Relaxed structures from a DFT study of F on O's site in InGaZnO4 (P2/m)

They can include metastable forms and reference structures, such as a clean host or a free molecule. Learned potentials proposed many of the starting structures, and made any amorphous part.

A periodic cell (FGa24In24O95Zn24, charge +1), relaxed in HSE06:
168
Lattice="-9.4983 3.2922 -8.6329 -2.0037 -9.8765 8.6329 -7.7547 6.5843 8.6329" pbc="T T T"
O -11.438 4.927 -5.446
O -8.604 3.284 -5.322
In -10.501 -0.002 -4.277
In -7.628 1.649 -4.312
In -10.496 3.291 -4.309
O -6.653 0.006 -3.307
O -12.394 3.291 -3.304
O -9.548 -1.648 -3.172
O -9.549 1.651 -3.175
Zn -12.449 0.003 -1.303
Zn -6.688 0.005 -1.32
Zn -12.443 3.295 -1.318
Zn -6.69 3.294 -1.334
Ga -9.554 4.94 -1.253
Zn -12.449 6.585 -1.326
Ga -15.31 8.225 -1.263
Ga -9.544 -1.652 -1.227
Ga -9.552 1.649 -1.238
Ga -3.799 1.639 -1.247
O -4.709 -0.011 -1.055
O -10.46 -3.298 -1.042
O -10.457 0.003 -1.025
O -10.459 3.296 -1.02
O -7.698 -1.638 -0.92
O -13.467 1.657 -0.92
O -7.711 1.654 -0.903
O -13.473 4.936 -0.938
O -9.544 -4.954 0.921
O -9.535 -1.662 0.923
O -3.784 -1.65 0.927
O -3.785 1.628 0.918
O -15.303 4.946 0.925
O -15.305 8.22 0.915
O -12.545 -3.298 1.038
O -6.78 -3.292 1.043
O -12.553 0.002 1.032
O -1.042 -0.013 1.04
O -9.548 1.644 0.967
O -9.551 4.947 0.971
O -12.559 6.589 1.026
O -6.793 0.011 1.075
O -12.537 3.3 1.061
O -6.788 3.294 1.091
Ga -7.699 -4.938 1.235
Ga -13.453 -1.649 1.238
Ga -7.694 -1.647 1.247
Ga -13.457 1.651 1.243
Ga -7.704 1.652 1.238
Ga -13.46 4.942 1.243
Zn -10.565 -6.593 1.323
Zn -10.563 -3.305 1.315
Zn -4.805 -3.292 1.334
Ga -1.961 -1.636 1.291
Zn -10.572 -0.021 1.284
Zn -4.809 -0.006 1.329
Zn -10.562 3.296 1.316
Zn -16.296 6.583 1.369
O -7.702 -4.936 3.183
O -13.449 -1.651 3.185
O -1.95 -1.653 3.213
O -7.703 -1.643 3.196
O -13.443 1.65 3.191
O -7.727 1.685 3.228
O -13.45 4.941 3.193
O -7.727 4.898 3.226
O -13.468 8.24 3.183
O -10.606 -3.308 3.304
O -4.849 -3.288 3.322
O -10.631 -0.056 3.276
O -4.854 0 3.32
O -16.358 3.297 3.321
O -10.546 3.293 3.347
O -4.788 3.288 3.272
O -16.365 6.582 3.334
O -10.637 6.646 3.273
In -9.669 1.568 4.228
In -6.668 3.291 4.219
In -9.672 5.019 4.221
In -6.756 -6.578 4.309
In -9.627 -4.945 4.304
In -3.884 -4.931 4.342
In -12.501 -3.298 4.309
In -6.754 -3.294 4.316
In -9.632 -1.671 4.313
In -15.362 -1.643 4.311
In -3.882 -1.646 4.336
In -12.515 -0.013 4.314
In -6.752 -0.005 4.326
In -15.379 1.648 4.315
In -3.855 1.638 4.312
In -12.503 3.294 4.318
In -15.379 4.936 4.332
In -12.522 6.603 4.31
O -8.654 -6.583 5.321
O -2.902 -6.583 5.328
O -14.398 -3.295 5.32
O -8.655 -3.303 5.321
O -2.904 -3.288 5.342
O -14.405 0.003 5.319
O -8.671 0.015 5.299
O -14.398 3.291 5.324
O -5.81 -8.223 5.439
O -11.552 -4.941 5.446
O -5.815 -4.937 5.45
O -11.553 -1.654 5.441
O -5.811 -1.645 5.449
O -17.306 1.64 5.443
O -11.53 1.642 5.411
O -5.817 1.67 5.416
F -8.646 3.292 5.369
O -11.533 4.948 5.409
Zn -2.943 -6.587 7.318
Zn -8.697 -3.299 7.306
Zn -14.444 0.003 7.312
Zn -8.699 -0.003 7.299
Zn -14.439 3.295 7.316
Zn -8.698 6.579 7.294
Ga -5.809 -4.934 7.395
Ga -11.55 -1.64 7.388
Ga -5.812 -1.642 7.398
Ga -17.306 1.641 7.392
Ga -11.545 1.649 7.371
Ga -5.812 1.648 7.373
Ga -11.547 4.937 7.369
Zn -8.687 3.289 7.545
O -6.72 -6.589 7.605
O -12.464 -3.292 7.603
O -6.723 -3.288 7.598
O -18.222 -0.009 7.562
O -12.459 0.011 7.569
O -6.723 0.008 7.57
O -12.452 3.293 7.559
O -6.733 3.29 7.551
O -3.959 -8.24 7.693
O -9.719 -4.945 7.728
O -3.965 -4.943 7.7
O -9.705 -1.651 7.702
O -15.477 -1.643 7.684
O -9.706 1.647 7.666
O -15.463 1.651 7.705
O -9.709 4.931 7.666
O -11.544 -1.625 9.549
O -5.795 -4.928 9.554
O -5.804 -1.635 9.565
O -11.537 1.653 9.555
O -8.806 -3.299 9.709
O -14.545 -0.004 9.664
O -8.801 0.006 9.681
O -8.801 3.29 9.686
Ga -3.949 -8.238 9.872
Zn -6.795 -6.589 9.911
Ga -9.712 -4.942 9.87
Zn -12.58 -3.267 9.91
Ga -15.466 -1.642 9.868
Ga -9.707 -1.645 9.883
Ga -9.716 1.632 9.929
Zn -6.818 -3.288 9.956
Zn -12.567 0.012 9.956
Zn -6.82 0.008 9.966
O -9.71 -1.645 11.831
O -9.705 1.651 11.85
O -6.86 -3.296 11.948
O -12.61 0.021 11.944
In -11.639 -1.621 12.948
In -8.757 -3.289 12.954
In -8.755 -0.002 12.968
O -10.676 -3.31 13.928
O -7.823 -4.967 14.045

A periodic cell (FGa24In24O95Zn24, charge +1), relaxed in DD-r2SCAN (24.7% exact exchange):
168
Lattice="-9.4467 3.2725 -8.5453 -1.9887 -9.8174 8.5453 -7.7065 6.545 8.5453" pbc="T T T"
O -11.374 4.897 -5.397
O -8.557 3.264 -5.276
In -7.586 1.639 -4.272
In -10.437 3.27 -4.268
In -10.442 -0.002 -4.239
O -6.616 0.006 -3.273
O -12.323 3.27 -3.27
O -9.495 -1.638 -3.142
O -9.495 1.64 -3.143
Zn -12.375 0.002 -1.286
Zn -6.649 0.006 -1.301
Zn -12.369 3.274 -1.299
Zn -6.651 3.273 -1.314
Zn -12.375 6.545 -1.307
Ga -9.492 -1.642 -1.214
Ga -9.499 1.638 -1.222
Ga -3.78 1.63 -1.232
Ga -9.501 4.91 -1.236
Ga -15.224 8.176 -1.246
O -10.4 -3.278 -1.032
O -10.397 0.002 -1.016
O -4.683 -0.01 -1.044
O -10.398 3.275 -1.009
O -7.656 -1.628 -0.915
O -13.391 1.646 -0.915
O -7.669 1.644 -0.897
O -13.396 4.905 -0.932
O -9.487 -4.924 0.91
O -9.479 -1.652 0.912
O -3.76 -1.64 0.911
O -3.761 1.619 0.906
O -15.213 4.917 0.91
O -15.216 8.17 0.9
O -12.472 -3.278 1.021
O -6.741 -3.272 1.026
O -12.48 0.001 1.016
O -1.036 -0.014 1.019
O -9.491 1.633 0.957
O -12.464 3.279 1.044
O -9.494 4.918 0.96
O -12.487 6.549 1.009
O -6.754 0.011 1.058
O -6.748 3.273 1.074
Ga -7.652 -4.909 1.213
Ga -13.373 -1.64 1.218
Ga -7.648 -1.637 1.225
Ga -13.377 1.64 1.222
Ga -7.658 1.642 1.22
Ga -13.38 4.912 1.221
Zn -10.505 -6.554 1.296
Zn -10.503 -3.285 1.291
Zn -4.779 -3.272 1.306
Ga -1.946 -1.628 1.265
Zn -10.513 -0.022 1.262
Zn -4.782 -0.007 1.303
Zn -10.503 3.276 1.294
Zn -16.206 6.544 1.341
O -7.656 -4.907 3.144
O -13.37 -1.642 3.148
O -13.389 8.19 3.143
O -7.657 -1.634 3.158
O -1.937 -1.643 3.173
O -10.568 -0.056 3.239
O -13.363 1.639 3.153
O -7.681 1.674 3.19
O -4.76 3.267 3.235
O -13.371 4.912 3.154
O -7.681 4.868 3.189
O -10.575 6.606 3.234
O -10.543 -3.288 3.264
O -4.819 -3.269 3.279
O -4.825 0 3.279
O -16.263 3.278 3.278
O -10.484 3.273 3.307
O -16.269 6.542 3.292
In -9.612 1.56 4.185
In -6.629 3.27 4.176
In -9.615 4.988 4.178
In -6.716 -6.539 4.261
In -9.57 -4.916 4.257
In -3.859 -4.902 4.294
In -12.427 -3.279 4.263
In -6.713 -3.275 4.268
In -9.574 -1.661 4.268
In -15.272 -1.634 4.266
In -3.858 -1.637 4.288
In -12.441 -0.013 4.269
In -6.711 -0.005 4.278
In -15.289 1.638 4.267
In -3.832 1.627 4.267
In -12.429 3.274 4.271
In -15.289 4.906 4.284
In -12.449 6.564 4.263
O -8.618 0.015 5.248
O -8.602 -6.544 5.268
O -2.883 -6.543 5.274
O -14.312 -3.276 5.267
O -8.602 -3.284 5.268
O -2.885 -3.268 5.287
O -14.32 0.003 5.266
O -14.313 3.271 5.269
F -8.594 3.272 5.311
O -5.776 -8.174 5.383
O -11.483 -4.912 5.391
O -5.78 -4.908 5.393
O -11.485 -1.644 5.387
O -5.776 -1.636 5.393
O -17.204 1.63 5.387
O -11.462 1.633 5.357
O -5.782 1.659 5.362
O -11.466 4.918 5.355
Zn -2.921 -6.548 7.249
Zn -8.642 -3.281 7.238
Zn -14.357 0.003 7.243
Zn -8.644 -0.005 7.232
Zn -14.352 3.276 7.245
Zn -8.643 6.541 7.226
Ga -5.774 -4.905 7.321
Ga -11.482 -1.631 7.316
Ga -5.777 -1.633 7.325
Ga -17.205 1.631 7.319
Ga -11.477 1.639 7.3
Ga -5.776 1.637 7.303
Ga -11.48 4.907 7.298
O -6.678 -6.549 7.527
O -12.389 -3.273 7.526
O -6.681 -3.269 7.522
O -18.113 -0.008 7.486
O -12.384 0.01 7.493
O -6.68 0.007 7.495
O -12.378 3.273 7.484
Zn -8.633 3.269 7.453
O -6.692 3.27 7.471
O -3.935 -8.19 7.611
O -9.662 -4.917 7.647
O -3.941 -4.913 7.617
O -15.385 -1.633 7.601
O -9.647 -1.643 7.621
O -15.372 1.641 7.622
O -9.647 1.639 7.581
O -9.65 4.899 7.581
O -5.756 -4.9 9.456
O -11.472 -1.616 9.45
O -5.765 -1.626 9.467
O -11.464 1.643 9.451
O -8.751 -3.28 9.604
O -14.457 -0.004 9.559
O -8.746 0.006 9.573
O -8.746 3.27 9.582
Ga -3.921 -8.189 9.762
Zn -6.754 -6.55 9.802
Ga -9.651 -4.914 9.764
Zn -6.776 -3.269 9.844
Zn -12.506 -3.247 9.801
Ga -15.371 -1.632 9.758
Ga -9.645 -1.636 9.773
Zn -12.493 0.012 9.843
Ga -9.653 1.623 9.815
Zn -6.779 0.008 9.851
O -9.648 -1.635 11.704
O -9.644 1.641 11.721
O -6.816 -3.278 11.82
O -12.532 0.021 11.815
In -8.701 -3.269 12.819
In -11.566 -1.611 12.814
In -8.699 -0.001 12.832
O -10.609 -3.29 13.788
O -7.774 -4.937 13.904

A periodic cell (FGa24In24O95Zn24, charge +1), relaxed in r2SCAN:
168
Lattice="-9.5138 3.2959 -8.5977 -2.0024 -9.8877 8.5977 -7.7605 6.5918 8.5977" pbc="T T T"
O -11.455 4.932 -5.433
O -8.617 3.287 -5.315
In -10.517 -0.002 -4.266
In -7.64 1.65 -4.297
In -10.511 3.294 -4.294
O -6.663 0.006 -3.286
O -12.411 3.294 -3.283
O -9.562 -1.65 -3.158
O -9.562 1.652 -3.16
Zn -12.463 0.003 -1.291
Zn -6.696 0.007 -1.306
Zn -12.457 3.298 -1.304
Zn -6.698 3.297 -1.32
Zn -12.464 6.592 -1.312
Ga -15.333 8.235 -1.25
Ga -9.56 -1.654 -1.218
Ga -9.567 1.65 -1.226
Ga -3.808 1.641 -1.236
Ga -9.569 4.945 -1.238
O -10.479 -3.302 -1.032
O -10.476 0.002 -1.017
O -4.721 -0.011 -1.045
O -10.477 3.299 -1.01
O -7.707 -1.639 -0.918
O -13.483 1.658 -0.918
O -7.719 1.656 -0.902
O -13.488 4.94 -0.935
O -9.557 -4.96 0.913
O -9.548 -1.664 0.916
O -3.79 -1.652 0.914
O -3.791 1.63 0.909
O -15.324 4.952 0.913
O -15.327 8.228 0.903
O -12.554 -3.302 1.022
O -6.783 -3.295 1.026
O -12.563 0.001 1.016
O -1.037 -0.014 1.02
O -9.561 1.644 0.958
O -12.547 3.303 1.045
O -9.563 4.953 0.96
O -12.569 6.595 1.01
O -6.796 0.011 1.059
O -6.79 3.297 1.076
Ga -7.705 -4.944 1.217
Ga -13.467 -1.651 1.221
Ga -7.701 -1.648 1.229
Ga -13.47 1.652 1.225
Ga -7.711 1.654 1.223
Ga -13.473 4.947 1.224
Zn -10.579 -6.601 1.302
Zn -10.576 -3.309 1.296
Zn -4.812 -3.296 1.312
Ga -1.959 -1.639 1.268
Zn -10.586 -0.022 1.267
Zn -4.816 -0.007 1.308
Zn -10.576 3.299 1.297
Zn -16.319 6.591 1.348
O -7.71 -4.942 3.16
O -13.464 -1.653 3.164
O -1.952 -1.654 3.189
O -7.711 -1.645 3.174
O -13.458 1.651 3.17
O -7.734 1.685 3.205
O -4.792 3.291 3.247
O -13.466 4.947 3.17
O -7.736 4.904 3.204
O -10.649 6.653 3.247
O -13.484 8.249 3.159
O -10.617 -3.311 3.277
O -4.853 -3.293 3.293
O -10.643 -0.057 3.251
O -4.858 0 3.292
O -16.377 3.301 3.292
O -10.559 3.296 3.318
O -16.383 6.589 3.307
In -9.679 1.572 4.21
In -6.676 3.294 4.202
In -9.682 5.022 4.204
In -6.763 -6.586 4.287
In -9.638 -4.951 4.284
In -3.886 -4.937 4.32
In -12.515 -3.302 4.289
In -6.76 -3.298 4.294
In -9.642 -1.673 4.293
In -15.38 -1.645 4.292
In -3.885 -1.649 4.314
In -12.528 -0.013 4.296
In -6.759 -0.005 4.305
In -3.859 1.639 4.293
In -15.397 1.65 4.293
In -12.517 3.298 4.297
In -15.397 4.941 4.311
In -12.536 6.61 4.289
O -8.662 -6.59 5.306
O -2.904 -6.591 5.314
O -14.414 -3.299 5.307
O -8.663 -3.307 5.306
O -2.906 -3.292 5.327
O -14.421 0.003 5.306
O -8.68 0.015 5.288
O -14.414 3.294 5.309
F -8.656 3.296 5.348
O -5.816 -8.233 5.419
O -11.563 -4.947 5.427
O -5.82 -4.943 5.429
O -11.565 -1.656 5.423
O -5.816 -1.648 5.429
O -17.325 1.642 5.423
O -11.541 1.645 5.394
O -5.822 1.67 5.398
O -11.545 4.953 5.392
Zn -2.942 -6.594 7.296
Zn -8.703 -3.304 7.285
Zn -14.458 0.004 7.29
Zn -8.705 -0.005 7.28
Ga -11.559 1.651 7.35
Zn -14.453 3.299 7.293
Ga -11.562 4.942 7.348
Zn -8.704 6.587 7.275
Ga -5.815 -4.94 7.37
Ga -11.564 -1.642 7.364
Ga -5.818 -1.645 7.373
Ga -17.327 1.643 7.367
Ga -5.819 1.649 7.352
O -18.247 -0.008 7.537
O -12.476 0.01 7.544
O -6.733 0.007 7.546
O -12.47 3.297 7.535
Zn -8.693 3.293 7.503
O -6.744 3.293 7.519
O -6.73 -6.596 7.579
O -12.482 -3.296 7.577
O -6.734 -3.292 7.574
O -9.711 1.651 7.635
O -9.714 4.933 7.634
O -3.96 -8.249 7.66
O -9.726 -4.952 7.695
O -3.966 -4.948 7.667
O -9.712 -1.654 7.671
O -15.491 -1.645 7.651
O -15.477 1.653 7.671
O -5.799 -4.934 9.511
O -11.556 -1.628 9.505
O -5.808 -1.637 9.522
O -11.549 1.654 9.507
O -14.553 -0.004 9.612
O -8.802 0.005 9.627
O -8.801 3.293 9.64
O -8.807 -3.304 9.658
Ga -3.947 -8.247 9.819
Ga -9.717 -4.949 9.82
Ga -15.478 -1.644 9.814
Ga -9.711 -1.649 9.829
Zn -6.8 -6.597 9.859
Zn -12.593 -3.271 9.858
Zn -6.823 -3.292 9.901
Zn -12.58 0.011 9.9
Zn -6.826 0.008 9.909
Ga -9.719 1.634 9.87
O -9.717 -1.647 11.773
O -9.713 1.651 11.79
O -6.863 -3.301 11.885
O -12.62 0.021 11.881
In -8.762 -3.293 12.898
In -11.647 -1.623 12.893
In -8.76 -0.002 12.91
O -10.683 -3.315 13.881
O -7.828 -4.972 13.992
